Crystal record: Li3InAg2At6 (P31m)

Li3InAg2At6 was built from LiAgAt2 (P3m1; itself a constructed crystal) by replacing 33.3% of the Ag by Au in an ordered pattern, then replacing Au by In.

Method
Structure relaxed by r2SCAN in our DFT code. Relaxed separately: the hybrid HSE06 (our DFT code) and PBEsol (our DFT code).

Computing times, on virtual CPUs of a shared Intel Xeon server
Method | k-points | One run
r2SCAN (our DFT code) | 5×5×5 | 4.1 min on 8 CPUs
PBEsol (our DFT code) | 5×5×5 | 2.7 min on 8 CPUs
DD-RSH-CAM (VASP) | 3×3×3 | not given
HSE06 (our DFT code) | 5×5×5 | 6.2 min on 16 CPUs
One run is the wall time to compute the 12-atom cell from scratch, at fixed geometry with those k-points, plus any analysis of its bands, orbitals and charges, which differs between methods. One run of DD-RSH-CAM (VASP) leaves out the run for its permittivity.

Spin-orbit coupling splits the 6p bands of At by 2 eV or more, so the gaps, masses and densities of states of a method without it are rough.

Structure
The crystal is trigonal (P31m). Its primitive cell in POSCAR format:
Li3InAg2At6
1.0
0 0 7.8456
0 8.4971 0
-7.3587 4.2485 0
Li In Ag At
3 1 2 6
Direct
0.0037 0.9924 0
0.0037 0.3333 0.3409
0.0037 0.6743 0.6591
0.5099 0.3333 0
0.4834 0.6667 0.3333
0.4834 0 0.6667
0.6393 0.9524 0
0.6393 0.3333 0.3809
0.6393 0.7143 0.6191
0.0556 0.3333 0
0.1145 0.6667 0.3333
0.1145 0 0.6667

Stability
At 0 K, the machine-learned potential PET-MAD-S 1.6 finds a vibration that is very soft or unstable.

Properties
Band gap (eV): r2SCAN gives 2.49, HSE06 gives 2.84, PBEsol gives 2.04
Formation energy (eV/atom): r2SCAN gives −0.886, HSE06 gives −0.988, PBEsol gives −0.676
Volume per atom (Å³): r2SCAN gives 40.88, HSE06 gives 41.20, PBEsol gives 38.82
Harmonic-mean electron mass (m_e): HSE06 gives 0.595

In r2SCAN the gap is indirect; the valence edge is mainly At p and In s; the conduction edge is mainly Li s and Ag s. The hybrid DD-RSH-CAM in the program VASP disagrees on the band gap, giving 3.60 eV.